Relaxed surfaces of YGeFe11 (P4/nmm)

Miller indices refer to the conventional cell with roughly a = 4.1 Å, c = 20.8 Å. A slab's termination, or an adsorbate's site, needn't be the most stable one. Unless it was free, the lattice is the bulk crystal's, which may come from another functional.

A (001) slab (22 Fe, 2 Ge and 2 Y atoms, net moment 57.4 μB), relaxed in r2SCAN:
26
Lattice="4.0704 0 0 0 4.0704 0 0 0 34.0688" pbc="T T F"
Y 3.053 3.053 7.815
Ge 1.018 1.018 8.442
Fe 3.053 1.018 9.971
Fe 1.018 3.053 9.971
Fe 1.018 1.018 11.344
Fe 3.053 3.053 11.327
Fe 3.053 1.018 12.762
Fe 1.018 3.053 12.762
Fe 1.018 1.018 14.19
Fe 3.053 3.053 14.19
Fe 3.053 1.018 15.608
Fe 1.018 3.053 15.608
Fe 1.018 1.018 17.035
Fe 3.053 3.053 17.034
Fe 3.053 1.018 18.46
Fe 1.018 3.053 18.46
Fe 1.018 1.018 19.878
Fe 3.053 3.053 19.878
Fe 3.053 1.018 21.307
Fe 1.018 3.053 21.307
Fe 1.018 1.018 22.742
Fe 3.053 3.053 22.725
Fe 3.053 1.018 24.097
Fe 1.018 3.053 24.097
Ge 3.053 3.053 25.626
Y 1.018 1.018 26.254

A (101) slab (66 Fe, 6 Ge and 6 Y atoms, net moment 175 μB), relaxed in r2SCAN:
78
Lattice="4.0704 0 0 0 21.6015 0 0 0 28.5523" pbc="T T F"
Ge 3.053 12.193 7.704
Fe 1.018 13.437 8.017
Fe 3.053 14.711 8.359
Fe 1.018 16.086 8.55
Fe 3.053 17.493 8.79
Fe 1.018 18.863 9.055
Y 1.018 10.724 9.335
Fe 3.053 20.286 9.336
Fe 1.018 0.085 9.598
Fe 3.053 1.462 9.897
Fe 3.053 12.888 10.136
Fe 1.018 2.886 10.216
Fe 1.018 14.286 10.267
Fe 3.053 4.232 10.468
Fe 3.053 15.716 10.519
Fe 1.018 5.531 10.779
Fe 1.018 17.11 10.765
Y 3.053 7.724 10.99
Fe 3.053 18.506 11.025
Fe 1.018 19.899 11.289
Ge 3.053 10.749 11.492
Fe 3.053 21.283 11.57
Fe 1.018 1.071 11.848
Fe 1.018 12.422 11.894
Fe 3.053 2.476 12.151
Fe 3.053 13.961 12.235
Fe 1.018 3.874 12.478
Fe 1.018 15.333 12.492
Fe 3.053 5.251 12.654
Fe 3.053 16.733 12.752
Ge 1.018 6.786 12.977
Fe 1.018 18.121 13.011
Fe 3.053 19.5 13.276
Y 1.018 9.843 13.446
Fe 1.018 20.883 13.547
Fe 3.053 12.093 13.73
Fe 3.053 0.666 13.826
Fe 1.018 2.061 14.109
Fe 1.018 13.496 14.138
Fe 3.053 3.503 14.414
Fe 3.053 14.939 14.444
Fe 1.018 16.334 14.726
Fe 1.018 4.906 14.823
Fe 3.053 17.718 15.005
Y 3.053 7.157 15.106
Fe 1.018 19.101 15.276
Fe 3.053 20.48 15.542
Ge 3.053 10.214 15.576
Fe 1.018 0.266 15.8
Fe 1.018 11.748 15.899
Fe 3.053 1.667 16.06
Fe 3.053 13.125 16.074
Fe 1.018 3.039 16.317
Fe 1.018 14.524 16.402
Fe 3.053 4.578 16.659
Fe 3.053 15.928 16.704
Fe 1.018 17.318 16.982
Ge 1.018 6.25 17.06
Fe 3.053 18.702 17.264
Fe 1.018 20.095 17.527
Y 1.018 9.275 17.562
Fe 3.053 11.468 17.773
Fe 3.053 21.491 17.788
Fe 1.018 1.284 18.033
Fe 1.018 12.767 18.084
Fe 3.053 2.714 18.285
Fe 3.053 14.114 18.336
Fe 1.018 4.112 18.416
Fe 1.018 15.538 18.656
Fe 3.053 16.914 18.954
Y 3.053 6.276 19.218
Fe 1.018 18.315 19.217
Fe 3.053 19.738 19.497
Fe 1.018 21.108 19.762
Fe 3.053 0.914 20.003
Fe 1.018 2.288 20.193
Fe 3.053 3.562 20.535
Ge 1.018 4.807 20.848

A (113) slab (88 Fe, 8 Ge and 8 Y atoms, net moment 242.4 μB), relaxed in r2SCAN:
104
Lattice="5.7564 0 0 2.8782 22.9044 0 0 0 25.9715" pbc="T T F"
Fe 4.261 12.384 7.649
Fe 7.251 12.384 7.649
Y 2.878 9.838 7.948
Fe 2.878 16.625 7.992
Fe 5.756 16.632 7.988
Ge 5.756 10.424 8.267
Fe 4.31 21.127 8.367
Fe 7.203 21.127 8.367
Fe 4.317 14.714 8.652
Fe 7.196 14.714 8.652
Fe 2.878 2.597 8.84
Fe 5.756 2.701 8.795
Fe 2.878 19.179 8.957
Fe 5.756 19.188 8.958
Fe 1.416 0.74 9.437
Fe 4.34 0.74 9.437
Fe 2.878 12.826 9.487
Fe 5.756 12.817 9.492
Ge 5.756 5.211 9.662
Y 2.878 5.732 9.827
Fe 4.318 17.306 9.769
Fe 7.195 17.306 9.769
Fe 2.878 21.762 10.163
Fe 5.756 21.773 10.152
Fe 1.479 10.881 10.314
Fe 4.277 10.881 10.314
Y 5.756 8.154 10.399
Fe 1.42 3.297 10.557
Fe 4.337 3.297 10.557
Fe 2.878 15.441 10.558
Fe 5.756 15.44 10.551
Ge 2.878 8.663 10.659
Fe 4.319 19.888 10.877
Fe 7.194 19.888 10.877
Fe 4.325 13.594 11.341
Fe 7.188 13.594 11.341
Fe 2.878 1.495 11.381
Fe 5.756 1.494 11.368
Fe 2.878 18.037 11.661
Fe 5.756 18.039 11.658
Fe 4.326 22.511 12.037
Fe 7.187 22.511 12.037
Fe 5.756 11.689 12.061
Fe 2.878 11.756 12.081
Fe 4.321 16.184 12.436
Fe 7.192 16.184 12.436
Ge 2.878 4.152 12.467
Fe 1.513 9.801 12.633
Fe 4.243 9.801 12.633
Y 5.756 4.905 12.697
Fe 2.878 20.623 12.76
Fe 5.756 20.63 12.759
Fe 2.878 14.336 13.211
Fe 5.756 14.328 13.212
Fe 1.365 2.253 13.339
Fe 4.392 2.253 13.339
Y 2.878 7.149 13.274
Ge 5.756 7.902 13.505
Fe 4.321 18.775 13.535
Fe 7.192 18.775 13.535
Fe 5.756 0.298 13.89
Fe 2.878 0.365 13.911
Fe 4.326 12.447 13.934
Fe 7.187 12.447 13.934
Fe 2.878 16.921 14.311
Fe 5.756 16.92 14.313
Fe 2.878 10.56 14.603
Fe 5.756 10.559 14.591
Fe 4.325 21.364 14.631
Fe 7.188 21.364 14.631
Fe 4.319 15.071 15.094
Fe 7.194 15.071 15.094
Ge 5.756 3.391 15.312
Fe 1.459 8.757 15.414
Fe 4.298 8.757 15.414
Fe 2.878 19.518 15.413
Fe 5.756 19.518 15.421
Y 2.878 3.9 15.573
Fe 1.399 1.173 15.657
Fe 4.358 1.173 15.657
Fe 2.878 13.197 15.809
Fe 5.756 13.186 15.82
Y 5.756 6.322 16.144
Fe 4.318 17.653 16.203
Fe 7.195 17.653 16.203
Ge 2.878 6.843 16.31
Fe 1.462 11.314 16.534
Fe 4.294 11.314 16.534
Fe 2.878 22.132 16.485
Fe 5.756 22.141 16.479
Fe 2.878 15.78 17.014
Fe 5.756 15.77 17.013
Fe 5.756 9.457 17.132
Fe 2.878 9.353 17.176
Fe 4.317 20.244 17.319
Fe 7.196 20.244 17.319
Fe 4.31 13.831 17.605
Fe 7.203 13.831 17.605
Ge 2.878 1.63 17.705
Y 5.756 2.216 18.024
Fe 2.878 18.333 17.979
Fe 5.756 18.326 17.983
Fe 4.261 22.575 18.322
Fe 7.251 22.575 18.322

A (110) slab (88 Fe, 8 Ge and 8 Y atoms, net moment 244.2 μB), relaxed in r2SCAN with the first 52 atoms held:
104
Lattice="5.7564 0 0 0 21.2145 0 0 0 25.3737" pbc="T T F"
Fe 1.439 1.426 10.528
Fe 4.317 1.426 10.528
Fe 1.439 4.279 10.528
Fe 4.317 4.279 10.528
Fe 1.439 7.082 10.528
Fe 4.317 7.082 10.528
Fe 1.439 14.132 10.528
Fe 4.317 14.132 10.528
Fe 1.439 16.936 10.528
Fe 4.317 16.936 10.528
Fe 1.439 19.788 10.528
Fe 4.317 19.788 10.528
Fe 0 -0.001 11.967
Fe 2.878 0.001 11.967
Fe 0 2.846 11.967
Fe 2.878 2.845 11.967
Fe 0 5.696 11.967
Fe 2.878 5.705 11.967
Ge 0 8.647 11.967
Y 2.878 9.384 11.967
Y 0 11.83 11.967
Ge 2.878 12.568 11.967
Fe 0 15.51 11.967
Fe 2.878 15.518 11.967
Fe 0 18.369 11.967
Fe 2.878 18.368 11.967
Fe 1.439 1.426 13.406
Fe 4.317 1.426 13.406
Fe 1.439 4.279 13.406
Fe 4.317 4.279 13.406
Fe 1.439 7.082 13.406
Fe 4.317 7.082 13.406
Fe 1.439 14.132 13.406
Fe 4.317 14.132 13.406
Fe 1.439 16.936 13.406
Fe 4.317 16.936 13.406
Fe 1.439 19.788 13.406
Fe 4.317 19.788 13.406
Fe 0 0.001 14.845
Fe 2.878 -0.001 14.845
Fe 0 2.845 14.845
Fe 2.878 2.846 14.845
Fe 0 5.705 14.845
Fe 2.878 5.696 14.845
Ge 2.878 8.647 14.845
Y 0 9.384 14.845
Y 2.878 11.83 14.845
Ge 0 12.568 14.845
Fe 0 15.518 14.845
Fe 2.878 15.51 14.845
Fe 0 18.368 14.845
Fe 2.878 18.369 14.845
Fe 1.437 1.415 7.706
Fe 4.319 1.415 7.706
Fe 1.437 4.223 7.702
Fe 4.319 4.223 7.702
Fe 1.441 16.991 7.702
Fe 4.316 16.991 7.702
Fe 1.441 19.799 7.706
Fe 4.316 19.799 7.706
Fe 1.441 7.012 7.855
Fe 4.316 7.012 7.855
Fe 1.437 14.203 7.855
Fe 4.319 14.203 7.855
Ge 2.878 8.749 8.997
Ge 0 12.465 8.997
Fe 0 0 9.073
Fe 2.878 0 9.073
Fe 0 2.84 9.071
Fe 2.878 2.84 9.073
Fe 2.878 5.629 9.114
Fe 0 5.65 9.102
Y 0 9.389 9.085
Y 2.878 11.825 9.085
Fe 0 15.585 9.114
Fe 2.878 15.564 9.102
Fe 0 18.375 9.073
Fe 2.878 18.374 9.071
Fe 1.437 1.429 16.304
Fe 4.32 1.429 16.304
Fe 1.433 4.297 16.297
Fe 4.324 4.297 16.297
Fe 1.454 7.147 16.339
Fe 4.302 7.147 16.339
Fe 1.424 14.068 16.339
Fe 4.333 14.068 16.339
Fe 1.445 16.918 16.297
Fe 4.311 16.918 16.297
Fe 1.442 19.785 16.304
Fe 4.315 19.785 16.304
Fe 2.878 0.003 17.644
Fe 0 2.868 17.641
Fe 2.878 2.859 17.628
Fe 2.878 5.733 17.626
Fe 0 5.826 17.634
Fe 2.878 15.389 17.634
Fe 0 15.482 17.626
Fe 2.878 18.346 17.641
Fe 0 18.355 17.628
Fe 0 21.212 17.644
Ge 0 8.694 17.767
Y 2.878 9.38 17.756
Y 0 11.834 17.756
Ge 2.878 12.52 17.767

A (100) slab (66 Fe, 6 Ge and 6 Y atoms, net moment 176.9 μB), relaxed in r2SCAN:
78
Lattice="4.0704 0 0 0 21.2145 0 0 0 25.4759" pbc="T T F"
Y 1.018 9.49 7.579
Fe 3.053 1.358 7.685
Fe 1.018 2.787 7.683
Fe 3.053 4.259 7.664
Fe 1.018 5.705 7.682
Ge 1.018 12.721 7.655
Fe 3.053 14.101 7.651
Fe 3.053 19.684 7.734
Fe 1.018 21.141 7.718
Fe 1.018 15.426 7.808
Fe 3.053 16.85 7.782
Fe 1.018 18.282 7.755
Fe 3.053 7.159 7.924
Fe 1.018 4.217 9.646
Fe 1.018 7.21 9.593
Ge 3.053 9.005 9.593
Fe 1.018 1.374 9.691
Fe 3.053 2.796 9.659
Fe 3.053 5.596 9.659
Y 3.053 11.976 9.723
Fe 1.018 19.737 9.728
Fe 3.053 21.159 9.702
Fe 1.018 14.105 9.786
Fe 3.053 15.426 9.783
Fe 1.018 16.884 9.782
Fe 3.053 18.308 9.76
Fe 3.053 7.169 11.435
Fe 1.018 5.713 11.613
Y 1.018 9.486 11.644
Fe 3.053 1.408 11.707
Fe 1.018 2.832 11.691
Fe 3.053 4.26 11.691
Fe 3.053 19.769 11.749
Fe 1.018 21.195 11.726
Fe 1.018 15.45 11.842
Fe 3.053 16.896 11.8
Fe 1.018 18.346 11.77
Ge 1.018 12.646 11.851
Fe 3.053 14.113 11.93
Fe 1.018 7.101 13.546
Fe 3.053 5.765 13.634
Ge 3.053 8.568 13.625
Fe 3.053 0.02 13.75
Fe 1.018 1.445 13.727
Fe 3.053 2.869 13.706
Fe 1.018 4.318 13.676
Y 3.053 11.728 13.832
Fe 1.018 16.954 13.785
Fe 3.053 18.382 13.785
Fe 1.018 19.807 13.769
Fe 3.053 15.502 13.863
Fe 1.018 14.045 14.041
Fe 3.053 1.477 15.748
Fe 1.018 2.906 15.716
Fe 3.053 4.331 15.693
Fe 1.018 5.788 15.693
Fe 3.053 7.109 15.69
Fe 1.018 0.056 15.774
Y 1.018 9.239 15.753
Fe 1.018 15.618 15.817
Fe 3.053 16.997 15.83
Fe 1.018 18.419 15.817
Fe 3.053 19.841 15.785
Ge 1.018 12.209 15.883
Fe 3.053 14.005 15.883
Fe 1.018 14.055 17.552
Fe 1.018 1.531 17.742
Fe 3.053 2.932 17.721
Fe 1.018 4.364 17.694
Fe 3.053 5.789 17.668
Fe 3.053 0.074 17.757
Fe 1.018 7.113 17.825
Ge 3.053 8.493 17.821
Fe 3.053 15.51 17.794
Fe 1.018 16.955 17.812
Fe 3.053 18.428 17.793
Fe 1.018 19.856 17.791
Y 3.053 11.725 17.897

A (102) slab (66 Fe, 6 Ge and 6 Y atoms, net moment 174.5 μB), relaxed in r2SCAN with the first 48 atoms held:
78
Lattice="4.0704 0 0 0 22.7228 0 0 0 30.9962" pbc="T T F"
Fe 1.018 10.642 12.011
Fe 3.053 16.652 12.137
Fe 1.018 22.707 12.281
Fe 3.053 11.936 12.507
Fe 1.018 17.983 12.648
Fe 3.053 1.316 12.792
Fe 1.018 13.26 13.015
Y 1.018 7.764 13.086
Fe 3.053 19.315 13.159
Fe 1.018 2.602 13.285
Fe 3.053 14.597 13.528
Fe 1.018 20.641 13.668
Fe 3.053 9.913 13.911
Fe 1.018 15.923 14.037
Y 3.053 4.751 14.11
Fe 3.053 21.978 14.181
Fe 1.018 11.199 14.404
Fe 3.053 17.255 14.548
Fe 1.018 0.579 14.689
Fe 3.053 12.531 14.915
Fe 1.018 18.586 15.059
Fe 3.053 1.873 15.185
Ge 3.053 7.723 15.25
Fe 1.018 13.869 15.429
Fe 3.053 19.911 15.567
Ge 1.018 3.334 15.746
Fe 1.018 9.184 15.811
Fe 3.053 15.194 15.937
Fe 1.018 21.249 16.081
Fe 3.053 10.478 16.308
Fe 1.018 16.525 16.448
Fe 3.053 22.58 16.592
Fe 1.018 11.802 16.815
Y 1.018 6.305 16.886
Fe 3.053 17.857 16.959
Fe 1.018 1.144 17.085
Fe 3.053 13.139 17.329
Fe 1.018 19.182 17.468
Fe 3.053 8.455 17.711
Fe 1.018 14.465 17.837
Y 3.053 3.293 17.91
Fe 3.053 20.52 17.981
Fe 1.018 9.741 18.205
Fe 3.053 15.797 18.348
Fe 1.018 21.843 18.489
Fe 3.053 11.072 18.715
Fe 1.018 17.128 18.859
Fe 3.053 0.415 18.985
Ge 3.053 11.141 7.659
Fe 1.018 12.358 8.122
Fe 3.053 13.482 8.81
Y 1.018 9.649 9.214
Fe 1.018 14.785 9.271
Fe 3.053 16.099 9.756
Fe 3.053 11.462 10.129
Fe 1.018 17.378 10.273
Fe 1.018 12.688 10.598
Fe 3.053 18.722 10.791
Fe 3.053 14.033 11.152
Fe 1.018 20.046 11.288
Ge 3.053 9.32 11.439
Fe 1.018 15.338 11.65
Fe 3.053 21.35 11.805
Fe 1.018 12.429 19.191
Fe 3.053 18.442 19.346
Ge 1.018 1.737 19.557
Fe 3.053 13.733 19.708
Fe 1.018 19.746 19.844
Fe 1.018 15.057 20.205
Fe 3.053 21.092 20.398
Fe 3.053 16.401 20.723
Fe 1.018 22.317 20.867
Fe 1.018 17.68 21.24
Fe 3.053 18.994 21.725
Y 3.053 1.408 21.782
Fe 1.018 20.297 22.186
Fe 3.053 21.421 22.874
Ge 1.018 22.639 23.337

A (111) slab (88 Fe, 8 Ge and 8 Y atoms, net moment 244.1 μB), relaxed in r2SCAN with the first 38 atoms held:
104
Lattice="5.7564 0 0 2.8782 21.4089 0 0 0 26.3258" pbc="T T F"
Fe 2.878 5.064 11.268
Fe 5.756 5.072 11.269
Fe 4.317 16.395 11.353
Fe 7.195 16.395 11.353
Ge 2.878 7.988 11.665
Fe 4.317 19.222 11.736
Fe 7.195 19.222 11.736
Y 5.756 8.719 11.764
Fe 1.439 0.639 12.12
Fe 4.317 0.639 12.12
Y 2.878 11.142 12.093
Ge 5.756 11.873 12.192
Fe 1.439 3.466 12.503
Fe 4.317 3.466 12.503
Fe 2.878 14.789 12.587
Fe 5.756 14.797 12.588
Fe 1.439 6.244 12.88
Fe 4.317 6.244 12.88
Fe 2.878 17.622 12.972
Fe 5.756 17.621 12.972
Fe 2.878 20.441 13.354
Fe 5.756 20.442 13.354
Fe 2.878 1.852 13.737
Fe 5.756 1.853 13.737
Fe 4.317 13.23 13.828
Fe 7.195 13.23 13.828
Fe 2.878 4.686 14.121
Fe 5.756 4.677 14.12
Fe 4.317 16.008 14.205
Fe 7.195 16.008 14.205
Ge 5.756 7.601 14.517
Y 2.878 8.332 14.616
Fe 4.317 18.835 14.588
Fe 7.195 18.835 14.588
Y 5.756 10.755 14.945
Fe 1.439 0.252 14.972
Fe 4.317 0.252 14.972
Ge 2.878 11.486 15.044
Fe 2.878 21.281 7.753
Fe 5.756 21.285 7.758
Fe 2.878 2.643 8.142
Fe 5.756 2.651 8.125
Fe 4.328 13.979 8.379
Fe 7.185 13.978 8.379
Fe 2.878 5.46 8.537
Fe 5.756 5.562 8.512
Fe 4.324 16.842 8.54
Fe 7.189 16.842 8.54
Ge 5.756 8.329 8.752
Y 2.88 8.953 8.83
Fe 4.32 19.576 8.832
Fe 7.193 19.576 8.832
Y 5.756 11.377 9.201
Ge 2.878 12.01 9.161
Fe 1.435 1.017 9.28
Fe 4.321 1.017 9.28
Fe 1.43 3.855 9.653
Fe 4.326 3.855 9.653
Fe 5.756 15.235 9.758
Fe 2.878 15.269 9.757
Fe 1.441 6.665 10.006
Fe 4.315 6.665 10.006
Fe 2.878 18.014 10.108
Fe 5.756 18.009 10.107
Fe 2.878 20.809 10.504
Fe 5.756 20.81 10.507
Fe 2.878 2.239 10.904
Fe 5.756 2.24 10.908
Fe 4.28 13.569 10.867
Fe 7.233 13.568 10.866
Fe 1.435 3.044 15.309
Fe 4.322 3.044 15.309
Fe 2.878 14.397 15.409
Fe 5.756 14.39 15.411
Fe 1.473 5.902 15.832
Fe 4.283 5.902 15.832
Fe 5.756 17.249 15.816
Fe 2.878 17.252 15.819
Fe 2.878 20.054 16.216
Fe 5.757 20.054 16.217
Fe 2.878 1.435 16.593
Fe 5.756 1.437 16.595
Fe 4.314 12.81 16.692
Fe 7.199 12.81 16.692
Fe 2.878 4.18 16.918
Fe 5.756 4.21 16.918
Fe 4.323 15.617 17.026
Fe 7.19 15.617 17.026
Ge 2.878 7.453 17.546
Y 5.757 8.095 17.501
Fe 4.322 18.477 17.488
Fe 7.191 18.477 17.488
Fe 4.318 21.222 17.788
Fe 7.195 21.222 17.788
Y 2.877 10.514 17.871
Ge 5.757 11.148 17.955
Fe 1.434 2.613 18.133
Fe 4.322 2.613 18.133
Fe 5.757 13.906 18.185
Fe 2.879 13.99 18.163
Fe 1.422 5.476 18.298
Fe 4.334 5.476 18.298
Fe 2.878 16.761 18.539
Fe 5.757 16.742 18.556

A (111) slab (88 Fe, 8 Ge and 8 Y atoms, net moment 245.3 μB), relaxed in r2SCAN:
104
Lattice="5.7564 0 0 2.8782 21.4089 0 0 0 26.7084" pbc="T T F"
Fe 2.878 21.379 7.751
Fe 5.756 2.696 8.224
Fe 2.878 2.78 8.189
Fe 4.362 14.007 8.41
Fe 7.15 14.007 8.409
Fe 4.323 16.875 8.546
Fe 7.189 16.875 8.546
Fe 2.878 5.499 8.602
Fe 5.756 5.554 8.56
Ge 5.756 8.272 8.787
Fe 4.333 19.681 8.843
Fe 7.179 19.681 8.843
Y 2.878 8.879 8.857
Y 5.755 11.305 9.117
Ge 2.877 12.014 9.084
Fe 1.49 1.037 9.262
Fe 4.266 1.037 9.262
Fe 1.442 3.892 9.761
Fe 4.314 3.892 9.761
Fe 2.878 15.301 9.777
Fe 5.756 15.313 9.783
Fe 1.431 6.639 10.079
Fe 4.325 6.639 10.079
Fe 2.878 18.068 10.085
Fe 5.756 18.085 10.083
Fe 5.756 20.832 10.51
Fe 2.878 20.852 10.469
Fe 2.878 2.243 10.941
Fe 5.756 2.258 10.947
Fe 4.328 13.529 10.852
Fe 7.183 13.529 10.852
Fe 2.878 5.115 11.415
Fe 5.756 5.111 11.404
Fe 4.312 16.488 11.364
Fe 7.201 16.488 11.364
Fe 4.311 19.252 11.729
Fe 7.201 19.252 11.729
Ge 2.878 7.887 11.764
Y 5.756 8.637 11.824
Y 2.878 11.031 11.954
Ge 5.756 11.668 12.014
Fe 1.436 0.628 12.12
Fe 4.321 0.628 12.12
Fe 2.878 14.806 12.493
Fe 5.756 14.865 12.497
Fe 1.441 3.464 12.566
Fe 4.315 3.464 12.566
Fe 2.878 17.668 12.972
Fe 5.756 17.67 12.969
Fe 1.385 6.265 13.143
Fe 4.371 6.265 13.143
Fe 2.878 20.445 13.352
Fe 5.756 20.438 13.356
Fe 4.371 13.21 13.566
Fe 7.142 13.209 13.566
Fe 2.878 1.806 13.736
Fe 5.757 1.804 13.739
Fe 4.315 16.01 14.143
Fe 7.197 16.01 14.143
Fe 5.757 4.609 14.211
Fe 2.878 4.668 14.215
Fe 4.321 18.846 14.589
Fe 7.192 18.846 14.589
Ge 5.757 7.806 14.694
Y 2.879 8.443 14.755
Y 5.756 10.837 14.885
Ge 2.878 11.587 14.944
Fe 1.445 0.222 14.98
Fe 4.311 0.222 14.98
Fe 1.445 2.986 15.344
Fe 4.312 2.986 15.344
Fe 2.878 14.359 15.294
Fe 5.756 14.363 15.305
Fe 2.878 17.231 15.768
Fe 5.756 17.216 15.761
Fe 1.428 5.945 15.857
Fe 4.329 5.945 15.857
Fe 5.757 20.031 16.239
Fe 2.878 20.051 16.199
Fe 2.878 1.407 16.623
Fe 5.757 1.389 16.625
Fe 4.325 12.835 16.629
Fe 7.188 12.835 16.629
Fe 2.879 4.173 16.931
Fe 5.757 4.161 16.926
Fe 4.314 15.582 16.947
Fe 7.199 15.582 16.947
Fe 4.266 18.437 17.446
Fe 7.247 18.437 17.446
Ge 2.879 7.46 17.624
Y 5.757 8.169 17.591
Y 2.878 10.595 17.852
Ge 5.757 11.203 17.922
Fe 4.302 21.202 17.865
Fe 7.212 21.202 17.865
Fe 5.756 13.92 18.148
Fe 2.878 13.975 18.107
Fe 1.434 2.599 18.162
Fe 4.324 2.599 18.162
Fe 1.395 5.467 18.299
Fe 4.363 5.468 18.299
Fe 2.878 16.694 18.52
Fe 5.757 16.779 18.484
Fe 5.756 19.504 18.958

A (112) slab (88 Fe, 8 Ge and 8 Y atoms, net moment 245.5 μB), relaxed in r2SCAN:
104
Lattice="5.7564 0 0 0 21.9816 0 0 0 26.2054" pbc="T T F"
Fe 0 4.426 7.898
Fe 2.878 4.488 7.866
Fe 1.443 0.046 8.12
Fe 4.313 0.046 8.12
Fe 0 17.509 8.271
Fe 2.878 17.516 8.272
Ge 2.878 7.137 8.419
Y 0 7.723 8.527
Fe 1.45 12.873 8.625
Fe 4.306 12.873 8.625
Fe 1.458 2.663 8.804
Fe 4.299 2.663 8.804
Fe 0 20.169 8.934
Fe 2.878 20.167 8.934
Y 2.878 10.094 9.058
Ge 0 10.755 9.062
Fe 1.443 15.648 9.099
Fe 4.313 15.648 9.099
Fe 1.448 5.357 9.502
Fe 4.308 5.357 9.502
Fe 0 0.92 9.81
Fe 2.878 0.913 9.815
Fe 1.44 18.393 9.95
Fe 4.316 18.393 9.95
Fe 2.878 13.928 10.176
Fe 0 13.973 10.18
Fe 0 3.666 10.592
Fe 2.878 3.682 10.602
Fe 1.439 21.115 10.749
Fe 4.318 21.115 10.749
Fe 1.381 12.083 10.949
Fe 4.376 12.083 10.949
Fe 0 16.619 10.925
Fe 2.878 16.62 10.926
Ge 0 6.447 11.295
Y 2.878 7.127 11.474
Fe 1.441 1.914 11.587
Fe 4.316 1.914 11.587
Fe 0 19.36 11.735
Fe 2.878 19.362 11.738
Y 0 9.468 11.855
Fe 1.449 14.861 11.945
Fe 4.307 14.861 11.945
Ge 2.878 10.255 12.038
Fe 1.394 4.613 12.382
Fe 4.362 4.613 12.382
Fe 0 0.118 12.52
Fe 2.878 0.117 12.521
Fe 1.437 17.595 12.707
Fe 4.319 17.595 12.707
Fe 0 13.047 12.831
Fe 2.878 13.035 12.835
Fe 0 2.905 13.375
Fe 2.878 2.917 13.37
Fe 1.437 20.338 13.498
Fe 4.319 20.338 13.498
Fe 0 15.834 13.686
Fe 2.878 15.835 13.684
Fe 1.394 11.338 13.824
Fe 4.362 11.338 13.824
Ge 2.878 5.697 14.168
Fe 1.449 1.091 14.26
Fe 4.307 1.091 14.26
Y 0 6.484 14.351
Fe 0 18.574 14.47
Fe 2.878 18.572 14.468
Fe 1.441 14.038 14.618
Fe 4.316 14.038 14.618
Y 2.878 8.825 14.732
Ge 0 9.505 14.91
Fe 1.381 3.869 15.257
Fe 4.376 3.869 15.257
Fe 0 21.314 15.281
Fe 2.878 21.313 15.28
Fe 1.439 16.819 15.456
Fe 4.318 16.819 15.456
Fe 0 12.286 15.613
Fe 2.878 12.27 15.603
Fe 0 1.979 16.025
Fe 2.878 2.024 16.03
Fe 1.44 19.541 16.256
Fe 4.316 19.541 16.256
Fe 0 15.032 16.395
Fe 2.878 15.039 16.391
Fe 1.448 10.595 16.703
Fe 4.308 10.595 16.703
Fe 1.443 0.304 17.106
Fe 4.313 0.304 17.106
Ge 0 5.197 17.143
Y 2.878 5.858 17.147
Fe 0 17.764 17.271
Fe 2.878 17.766 17.271
Fe 1.458 13.288 17.401
Fe 4.299 13.288 17.401
Fe 1.45 3.079 17.58
Fe 4.306 3.079 17.58
Y 0 8.228 17.678
Ge 2.878 8.815 17.787
Fe 0 20.424 17.935
Fe 2.878 20.417 17.934
Fe 1.443 15.906 18.085
Fe 4.313 15.906 18.085
Fe 0 11.526 18.307
Fe 2.878 11.464 18.339
